Relaxed structures from a DFT study of the aqueous equilibrium [Fe(H2O)6]³⁺ + CH4N2S ⇌ [Fe(CH4N2S)(H2O)5]³⁺ + H2O; ligand, in any protonation state: thiourea

They can include metastable forms and fragments. Learned potentials proposed many of the starting structures.

A dissolved species (1 C, 1 Fe, 14 H, 2 N, 5 O and 1 S atoms, charge +3, sextet), relaxed in B3LYP-D4 in a continuum of water:
24
pbc="F F F"
Fe 0.204 -0.489 0.644
N -1.094 2.878 -1.062
C -1.499 1.621 -1.083
N -1.75 0.986 -2.213
S -1.764 0.788 0.448
H -0.907 3.353 -0.182
H -0.968 3.406 -1.926
H -2.061 0.018 -2.212
H -1.63 1.45 -3.115
O 1.188 0.826 1.907
O -0.474 -2.005 -0.598
O -0.637 -1.375 2.306
O 1.916 -1.717 0.966
O 1.196 0.334 -0.956
H 2.141 0.674 2.038
H 1.06 1.788 1.851
H -1.416 -2.24 -0.649
H 0.027 -2.84 -0.602
H -0.188 -1.264 3.163
H -0.912 -2.307 2.243
H 2.462 -1.909 0.184
H 1.763 -2.569 1.408
H 2.04 0.788 -0.792
H 1.302 -0.195 -1.766

A dissolved species (1 C, 1 Fe, 16 H, 2 N, 6 O and 1 S atoms, charge +3, sextet), relaxed in B3LYP-D4 in a continuum of water:
27
pbc="F F F"
Fe 0.489 -0.676 -0.157
N -1.312 2.26 0.973
C -2.062 1.607 0.103
N -3.069 2.204 -0.519
S -1.82 -0.102 -0.223
H -1.479 3.248 1.163
H -0.509 1.808 1.417
H -3.649 1.7 -1.185
H -3.298 3.18 -0.331
O 1.104 0.676 1.443
O 2.438 -1.418 0.082
O -0.297 -2.629 -0.585
O 1 -1.174 -2.229
O 1.041 1.197 -1.099
O 0.064 -1.767 1.768
H 1.9 1.214 1.282
H 1.241 0.253 2.307
H 2.807 -1.441 0.981
H 2.638 -2.28 -0.321
H -0.604 -2.912 -1.462
H -0.826 -3.085 0.09
H 1.82 -0.77 -2.56
H 0.326 -1 -2.909
H 0.892 2.06 -0.677
H 0.772 1.307 -2.026
H -0.454 -1.327 2.463
H 0.849 -2.133 2.211

A dissolved species (1 C, 1 Fe, 14 H, 2 N, 5 O and 1 S atoms, charge +3, sextet), relaxed in B3LYP-D4 in a continuum of water:
24
pbc="F F F"
Fe 0.38 0.217 -0.797
N -3.055 -1.322 2.038
C -1.897 -0.823 1.628
N -0.911 -0.601 2.476
S -1.772 -0.48 -0.093
H -3.21 -1.546 3.021
H -3.815 -1.499 1.386
H -0.018 -0.217 2.162
H -1.025 -0.818 3.467
O -0.046 2.237 -0.711
O 2.199 0.78 -1.741
O -0.429 0.126 -2.689
O 1.121 -1.697 -0.981
O 1.379 0.393 1.009
H 2.84 1.274 -1.201
H -0.096 -0.553 -3.303
H -0.667 2.606 -0.059
H 2.082 -1.795 -1.104
H 1.65 1.288 1.283
H 0.832 -2.425 -0.404
H 2.14 -0.198 1.158
H 2.132 1.252 -2.588
H -0.526 0.952 -3.195
H 0.709 2.849 -0.762

A dissolved species (1 C, 1 Fe, 14 H, 2 N, 5 O and 1 S atoms, charge +3, sextet), relaxed in B3LYP-D4 in a continuum of water:
24
pbc="F F F"
Fe -0.373 0.325 0.674
N 0.922 -2.284 -1.832
C -0.014 -1.376 -2.041
N -0.031 -0.631 -3.132
S -1.311 -1.191 -0.861
H 0.92 -2.854 -0.99
H 1.666 -2.437 -2.513
H -0.758 0.064 -3.281
H 0.68 -0.743 -3.855
O 0.304 1.699 2.156
O -1.153 2.02 -0.224
O 1.4 0.633 -0.315
O 0.571 -1.138 1.798
O -2.113 0.128 1.765
H -0.075 1.603 3.047
H 1.266 1.775 2.275
H -1.294 2.068 -1.185
H -0.78 2.876 0.051
H 1.604 1.523 -0.65
H 2.219 0.264 0.058
H 0.896 -0.886 2.68
H 0.207 -2.037 1.877
H -2.686 0.909 1.865
H -2.068 -0.309 2.633

A dissolved species (1 C, 1 Fe, 14 H, 2 N, 5 O and 1 S atoms, charge +3, sextet), relaxed in B3LYP-D4 in a continuum of water:
24
pbc="F F F"
Fe -0.586 0.503 -0.32
N 3.171 -0.717 0.343
C 2.162 -0.358 1.116
N 1.766 -1.098 2.135
S 1.362 1.183 0.807
H 3.684 -1.582 0.518
H 3.468 -0.135 -0.435
H 2.23 -1.981 2.353
H 0.988 -0.81 2.722
O -1.596 -0.002 1.42
O -2.409 0.08 -1.339
O -1.212 2.468 -0.211
O -0.084 -1.475 -0.547
O 0.138 0.88 -2.224
H -0.019 -1.843 -1.445
H -1.483 0.511 2.238
H -1.929 2.691 0.409
H 1.079 0.772 -2.444
H -2.722 -0.841 -1.316
H -2.546 -0.199 1.338
H -0.518 -2.142 0.012
H -3.177 0.635 -1.118
H -1.393 2.941 -1.042
H -0.372 0.518 -2.97

A dissolved species (1 C, 1 Fe, 14 H, 2 N, 5 O and 1 S atoms, charge +3, sextet), relaxed in B3LYP-D4 in a continuum of water:
24
pbc="F F F"
Fe 0.326 -0.793 -0.309
N -0.773 2.33 1.122
C -1.83 1.812 0.526
N -2.992 2.451 0.509
S -1.799 0.252 -0.286
H -0.834 3.239 1.582
H 0.118 1.831 1.148
H -3.805 2.054 0.046
H -3.097 3.36 0.961
O 1.458 0.484 0.863
O -0.625 -2.225 -1.449
O 2.075 -1.981 -0.52
O 0.977 0.219 -1.985
O -0.022 -1.938 1.377
H 2.222 0.92 0.444
H 1.755 0.149 1.729
H -0.43 -2.27 -2.402
H -0.647 -3.139 -1.115
H 2.93 -1.532 -0.399
H 2.157 -2.513 -1.33
H 0.676 1.12 -2.195
H 1.928 0.182 -2.191
H -0.507 -1.58 2.141
H 0.738 -2.434 1.731

A dissolved species (1 C, 1 Fe, 14 H, 2 N, 5 O and 1 S atoms, charge +3, sextet), relaxed in B3LYP-D4 in a continuum of water:
24
pbc="F F F"
Fe -0.303 -0.449 -0.728
N 1.115 1.177 2.174
C 0.269 2.042 1.649
N 0.091 3.242 2.187
S -0.683 1.695 0.211
H 1.249 0.251 1.762
H 1.651 1.419 3.007
H -0.56 3.911 1.784
H 0.607 3.523 3.022
O -1.637 0.171 -2.171
O -0.15 -2.264 -1.828
O 1.055 -1.261 0.606
O 1.28 0.154 -1.909
O -1.831 -1.374 0.308
H -2.493 -0.29 -2.237
H -1.307 0.301 -3.078
H -0.919 -2.519 -2.366
H 0.114 -3.058 -1.332
H 1.94 -1.484 0.266
H 0.755 -2.016 1.146
H 1.921 0.823 -1.615
H 1.787 -0.548 -2.354
H -2.094 -1.1 1.204
H -1.858 -2.347 0.29

A dissolved species with 12 outer waters (1 C, 1 Fe, 38 H, 2 N, 17 O and 1 S atoms, charge +3, sextet), relaxed in B3LYP-D4 in a continuum of water:
60
pbc="F F F"
Fe -0.347 -0.429 -0.206
N -2.181 2.901 -1.052
C -2.406 1.692 -1.536
N -2.546 1.466 -2.833
S -2.596 0.346 -0.419
H -1.983 3.024 -0.047
H -2.063 3.694 -1.681
H -2.657 0.507 -3.18
H -2.446 2.225 -3.506
O 0.007 0.735 1.501
O -0.441 -1.637 -1.847
O -1.192 -1.922 0.974
O 1.585 -1.231 0.205
O 0.484 0.985 -1.379
H 0.967 0.948 1.615
H -0.498 1.606 1.575
H -1.219 -1.601 -2.461
H -0.035 -2.546 -1.892
H -1.034 -1.771 1.94
H -0.863 -2.843 0.797
H 2.086 -1.62 -0.563
H 1.64 -1.88 0.955
H 0.94 1.778 -0.96
H 1.087 0.645 -2.107
O 2.152 0.068 -3.209
H 2.422 -0.814 -2.861
H 1.733 -0.11 -4.065
O -2.53 -1.375 -3.521
H -3.326 -1.87 -3.268
H -2.344 -1.647 -4.435
O 0.605 4.964 1.211
H 1.158 5.288 1.94
H 0.301 5.763 0.751
O 1.861 2.965 -0.326
H 1.407 3.675 0.179
H 2.316 2.42 0.351
O -0.311 -1.246 3.437
H -0.787 -1.126 4.272
H -0.197 -0.356 3.042
O -1.283 3.006 1.633
H -0.651 3.76 1.607
H -1.876 3.143 2.411
O 2.811 -2.284 -1.933
H 2.209 -3.062 -2.019
H 3.713 -2.634 -1.863
O 0.743 -4.031 -1.846
H 0.444 -4.734 -2.442
H 0.505 -4.312 -0.926
O 1.621 -2.881 2.346
H 1.032 -2.363 2.942
H 2.442 -3.043 2.835
O -0.007 -4.342 0.731
H -0.426 -5.133 1.102
H 0.668 -4.047 1.387
O 2.712 0.995 1.431
H 3.313 0.859 2.179
H 2.63 0.131 0.973
O -2.98 3.367 3.76
H -3.78 2.822 3.687
H -2.591 3.112 4.612
